Relaxed structures: P42/mnm TaO2(100) on Fm-3m NdTe(100)

11 cells of TaO2(100) on 8 of NdTe(100), with [013] along [01-3]; the film is strained by +3.4% and +0.1% in the plane and −2.6% along its normal. The learned potential PET-MAD placed the film on the substrate, for up to three pairs of terminations. DFT then relaxed up to 6 Å on each side of the interface, with the rest of the substrate held and the rest of the film rigid, and the same atoms of each slab alone.

The interface (32 Nd, 110 O, 55 Ta and 32 Te atoms), relaxed in r2SCAN+rVV10:
229
Lattice="4.4823 8.9645 0 -13.4468 8.9645 0 0 0 38.4" pbc="T T F"
Te -4.478 4.481 7.089
Te 0.004 4.481 7.089
Te -13.443 8.964 7.089
Te -8.961 8.964 7.089
Te -4.478 8.964 7.089
Te 0.004 8.964 7.089
Te -8.961 13.446 7.089
Te -4.478 13.446 7.089
Nd -2.237 2.242 7.543
Nd -6.719 6.724 7.543
Nd -2.237 6.724 7.543
Nd 2.246 6.724 7.543
Nd -11.201 11.206 7.543
Nd -6.719 11.206 7.543
Nd -2.237 11.206 7.543
Nd -6.719 15.689 7.543
Nd -4.482 4.479 10.456
Nd 0 4.479 10.456
Nd -8.964 8.961 10.456
Nd -4.482 8.961 10.456
Nd 0 8.961 10.456
Nd -8.964 13.443 10.456
Nd -4.482 13.443 10.456
Nd -8.964 17.925 10.456
Te -2.24 2.238 10.637
Te -6.722 6.72 10.637
Te -2.24 6.72 10.637
Te 2.242 6.72 10.637
Te -11.205 11.202 10.637
Te -6.722 11.202 10.637
Te -2.24 11.202 10.637
Te -6.722 15.685 10.637
Nd -2.27 6.713 13.625
Nd -6.718 6.765 13.65
Nd -2.295 2.197 13.707
Nd 2.183 6.696 13.739
Te 4.45 8.921 13.719
Nd -11.248 11.179 13.7
Nd -6.706 11.204 13.695
Nd -2.227 11.206 13.687
Nd -6.718 15.658 13.732
Te -0.051 4.438 13.844
Te -4.495 4.488 13.838
Te -0.039 8.933 13.831
Te -4.461 8.975 13.775
Te -4.451 13.457 13.811
Te -8.978 8.979 13.851
Te -8.995 13.428 13.916
Te -2.204 6.609 16.715
Te -6.717 6.934 16.735
Te -6.295 11.159 16.771
Te -2.453 2.006 16.884
Te -11.324 11.192 16.861
Te -2.147 11.326 16.866
Te -6.596 15.604 16.877
Nd -9.009 17.768 16.915
Te 1.938 6.732 17.029
Nd -0.263 4.243 17.369
Nd -8.775 9.292 17.384
Nd -4.243 13.536 17.41
Nd -9.042 13.442 17.489
Nd -4.424 4.707 17.7
Nd -4.237 8.752 17.694
Nd -0.352 8.937 17.7
O -8.513 11.747 18.993
O -8.301 17.199 19.027
O -1.976 3.998 19.184
O -4.696 6.736 19.231
O -10.043 9.189 19.227
O 0.615 4.491 19.424
O -7.31 5.197 19.449
O -2.228 8.819 19.358
O -5.204 12.955 19.38
O -9.661 14.57 19.353
O 0.256 9.991 19.57
Ta -3.283 2.679 20.021
Ta 1.894 5.898 20.228
Ta -6.937 12.111 20.217
Ta -6.079 6.339 20.448
Ta -11.591 9.041 20.434
Ta -8.972 10.422 20.543
Ta -9.324 16.229 20.493
O -3.432 10.639 20.563
Ta -0.9 4.454 20.832
Ta -3.81 8.693 20.755
Ta -1.467 10.034 20.813
Ta -4.405 14.029 20.878
O -0.021 6.201 21.097
O -7.927 6.79 21.199
O -11.001 10.784 21.195
O 0.053 0.266 21.291
O -5.7 8.117 21.318
O -0.494 11.731 21.259
O 2.261 7.513 21.37
O -8.491 12.236 21.437
O -6.28 13.678 21.438
O -2.779 4.005 21.457
O -2.937 7.102 21.599
O -10.751 7.863 21.64
O -5.886 11.088 21.635
O 1.873 10.369 21.698
O -11.075 13.645 21.661
O -0.093 3.073 21.823
O -5.325 5.316 21.808
O -0.503 8.743 21.904
O -8.117 9.376 21.856
O -3.352 12.929 21.934
O -8.597 15.107 21.875
Ta -3.904 10.947 22.617
Ta -3.305 5.416 22.723
Ta -1.144 6.875 22.686
Ta -8.947 7.617 22.745
Ta -6.172 9.443 22.735
Ta -0.868 1.223 22.753
Ta 1.44 8.701 22.755
Ta -11.598 11.936 22.773
Ta -1.506 12.457 22.769
Ta -9.363 13.373 22.817
Ta -6.65 15.103 22.774
O -4.194 3.597 23.799
O 0.731 6.861 23.758
O -7.018 7.691 23.767
O 3.231 8.528 23.84
O -12.293 10.174 23.759
O -4.57 9.373 23.94
O -9.909 11.682 23.862
O -7.47 13.415 23.858
O -1.688 5.28 23.955
O -2.172 10.973 23.953
O -4.971 15.028 23.971
O -4.338 6.463 24.147
O -9.674 8.897 24.143
O -1.469 2.465 24.16
O 0.882 4.02 24.165
O -6.789 4.819 24.198
O -1.93 8.1 24.171
O 0.513 9.659 24.245
O -7.183 10.532 24.165
O -4.782 12.179 24.151
O -10.027 14.639 24.201
O -7.601 16.242 24.189
Ta -3.309 2.436 25.185
Ta -0.864 4.066 25.185
Ta 1.581 5.696 25.185
Ta -6.161 6.511 25.185
Ta -3.716 8.141 25.185
Ta -11.458 8.956 25.185
Ta -1.271 9.771 25.185
Ta -9.013 10.586 25.185
Ta -6.569 12.216 25.185
Ta -4.124 13.846 25.185
Ta -9.421 16.291 25.185
O -2.669 4.113 26.231
O -0.224 5.743 26.231
O -7.966 6.558 26.231
O 2.22 7.373 26.231
O -5.522 8.188 26.231
O -13.264 9.003 26.231
O -3.077 9.818 26.231
O -10.819 10.633 26.231
O -0.632 11.448 26.231
O -8.374 12.263 26.231
O -5.929 13.893 26.231
O -0.048 2.929 26.62
O -5.346 5.374 26.62
O -2.901 7.004 26.62
O -10.643 7.819 26.62
O -0.456 8.634 26.62
O -8.198 9.449 26.62
O 1.989 10.264 26.62
O -5.753 11.079 26.62
O -3.308 12.708 26.62
O -11.05 13.523 26.62
O -8.605 15.153 26.62
Ta -0.649 1.19 27.596
Ta -3.501 5.265 27.596
Ta -1.057 6.895 27.596
Ta -8.799 7.71 27.596
Ta 1.388 8.525 27.596
Ta -6.354 9.34 27.596
Ta -3.909 10.97 27.596
Ta -11.651 11.785 27.596
Ta -1.464 12.6 27.596
Ta -9.206 13.415 27.596
Ta -6.761 15.045 27.596
O -4.107 3.535 28.653
O -1.663 5.165 28.653
O 0.782 6.795 28.653
O -6.96 7.61 28.653
O 3.227 8.425 28.653
O -4.515 9.24 28.653
O -12.257 10.055 28.653
O -2.07 10.87 28.653
O -9.812 11.685 28.653
O -7.367 13.315 28.653
O -4.922 14.944 28.653
O -1.378 2.212 29.208
O 1.067 3.842 29.208
O -6.675 4.657 29.208
O -4.23 6.287 29.208
O -1.786 7.917 29.208
O -9.528 8.732 29.208
O 0.659 9.547 29.208
O -7.083 10.362 29.208
O -4.638 11.992 29.208
O -9.935 14.436 29.208
O -7.49 16.066 29.208
Ta -3.285 2.412 29.947
Ta -0.84 4.042 29.947
Ta 1.605 5.672 29.947
Ta -6.137 6.487 29.947
Ta -3.692 8.117 29.947
Ta -11.434 8.932 29.947
Ta -1.247 9.747 29.947
Ta -8.989 10.562 29.947
Ta -6.544 12.192 29.947
Ta -4.1 13.822 29.947
Ta -9.397 16.267 29.947
O -2.287 3.568 31.15
O 0.158 5.198 31.15
O -7.585 6.013 31.15
O 2.603 6.828 31.15
O -5.14 7.643 31.15
O -2.695 9.273 31.15
O -10.437 10.088 31.15
O -0.25 10.903 31.15
O -7.992 11.718 31.15
O -5.547 13.348 31.15
O -8.399 17.422 31.15

The strained slab of P42/mnm TaO2(100) alone (110 O and 55 Ta atoms), relaxed in r2SCAN+rVV10:
165
Lattice="4.4823 8.9645 0 -13.4468 8.9645 0 0 0 25.6" pbc="T T F"
O -10.249 9.807 6.666
O 0.058 10.682 6.714
O -7.827 16.863 6.947
O -1.802 2.863 6.983
O 0.591 4.886 7.015
O 2.87 6.38 7.021
O -2.212 8.732 7.028
O -4.786 7.154 7.12
O -7.113 5.452 7.178
O -7.381 10.902 7.153
O -4.987 12.503 7.171
Ta -9.367 16.448 7.939
Ta -0.874 4.177 7.951
Ta -9.221 10.742 7.971
Ta -3.633 8.25 8.123
Ta -1.199 10.156 8.063
Ta -3.4 2.554 8.165
Ta -11.381 9.198 8.162
Ta -4.018 13.766 8.247
Ta -6.509 12.107 8.284
Ta 1.429 6.093 8.432
Ta -6.389 6.982 8.364
O 0.096 0.345 8.814
O -2.782 4.442 8.754
O -10.981 11.122 8.832
O -0.826 11.94 8.835
O -8.425 12.529 8.824
O -0.537 5.905 8.938
O 2.329 7.846 8.904
O -5.479 8.714 8.852
O -6.003 14.002 8.902
O -8.333 6.628 8.964
O -3.117 10.047 9.063
O -0.091 3.149 9.309
O -0.494 8.872 9.313
O -8.384 9.654 9.318
O -8.643 15.337 9.259
O -2.864 7.17 9.44
O -10.68 7.937 9.395
O 1.995 10.45 9.448
O 2.327 4.858 9.487
O -5.438 5.862 9.483
O -3.256 12.734 9.591
O -5.678 11.177 9.659
Ta -0.552 1.445 10.436
Ta -3.564 5.426 10.429
Ta -0.893 7.168 10.441
Ta -8.744 7.936 10.426
Ta 1.267 8.625 10.412
Ta -6.595 9.372 10.404
Ta -9.102 13.668 10.425
Ta -6.905 15.127 10.424
Ta -5.753 4.03 10.48
Ta -11.803 11.918 10.473
Ta -3.718 10.871 10.802
O -1.684 5.34 11.416
O 3.239 8.659 11.414
O -4.769 9.321 11.419
O -1.86 11.243 11.406
O -9.856 11.896 11.407
O -5.005 15.111 11.435
O -4.022 3.738 11.486
O -12.243 10.215 11.486
O -7.365 13.429 11.463
O 0.82 7.028 11.604
O -7.066 7.755 11.591
O 0.963 4.221 11.818
O -6.831 5 11.84
O -9.649 9.042 11.844
O -7.226 10.647 11.847
O -7.599 16.372 11.838
O -1.493 2.487 11.863
O -4.308 6.595 11.893
O -1.835 8.134 11.876
O 0.577 9.854 11.865
O -4.641 12.182 11.938
O -10.042 14.747 11.852
Ta -3.298 2.581 12.865
Ta -0.853 4.211 12.865
Ta 1.591 5.841 12.865
Ta -6.151 6.656 12.865
Ta -3.706 8.286 12.865
Ta -11.448 9.101 12.865
Ta -1.261 9.916 12.865
Ta -9.003 10.731 12.865
Ta -6.558 12.361 12.865
Ta -4.113 13.991 12.865
Ta -9.41 16.436 12.865
O -2.659 4.258 13.911
O -0.214 5.888 13.911
O -7.956 6.703 13.911
O 2.231 7.518 13.911
O -5.511 8.333 13.911
O -13.253 9.148 13.911
O -3.066 9.963 13.911
O -10.808 10.778 13.911
O -0.621 11.593 13.911
O -8.363 12.408 13.911
O -5.919 14.037 13.911
O -0.038 3.074 14.301
O -5.335 5.519 14.301
O -2.89 7.149 14.301
O -10.632 7.964 14.301
O -0.445 8.778 14.301
O -8.188 9.594 14.301
O 1.999 10.408 14.301
O -5.743 11.223 14.301
O -3.298 12.853 14.301
O -11.04 13.668 14.301
O -8.595 15.298 14.301
Ta -0.639 1.335 15.277
Ta -3.491 5.41 15.277
Ta -1.046 7.04 15.277
Ta -8.788 7.855 15.277
Ta 1.399 8.67 15.277
Ta -6.343 9.485 15.277
Ta -3.898 11.115 15.277
Ta -11.641 11.93 15.277
Ta -1.454 12.745 15.277
Ta -9.196 13.56 15.277
Ta -6.751 15.19 15.277
O -4.097 3.68 16.333
O -1.652 5.31 16.333
O 0.793 6.94 16.333
O -6.949 7.755 16.333
O 3.238 8.57 16.333
O -4.504 9.385 16.333
O -12.246 10.2 16.333
O -2.059 11.014 16.333
O -9.802 11.83 16.333
O -7.357 13.459 16.333
O -4.912 15.089 16.333
O -1.368 2.357 16.888
O 1.077 3.987 16.888
O -6.665 4.802 16.888
O -4.22 6.432 16.888
O -1.775 8.062 16.888
O -9.517 8.877 16.888
O 0.67 9.692 16.888
O -7.072 10.507 16.888
O -4.627 12.136 16.888
O -9.925 14.581 16.888
O -7.48 16.211 16.888
Ta -3.274 2.557 17.628
Ta -0.829 4.187 17.628
Ta 1.616 5.817 17.628
Ta -6.126 6.632 17.628
Ta -3.682 8.262 17.628
Ta -11.424 9.077 17.628
Ta -1.237 9.892 17.628
Ta -8.979 10.707 17.628
Ta -6.534 12.337 17.628
Ta -4.089 13.967 17.628
Ta -9.386 16.412 17.628
O -2.277 3.713 18.83
O 0.168 5.343 18.83
O -7.574 6.158 18.83
O 2.613 6.973 18.83
O -5.129 7.788 18.83
O -12.871 8.603 18.83
O -2.684 9.418 18.83
O -10.426 10.233 18.83
O -0.239 11.048 18.83
O -7.982 11.863 18.83
O -5.537 13.492 18.83
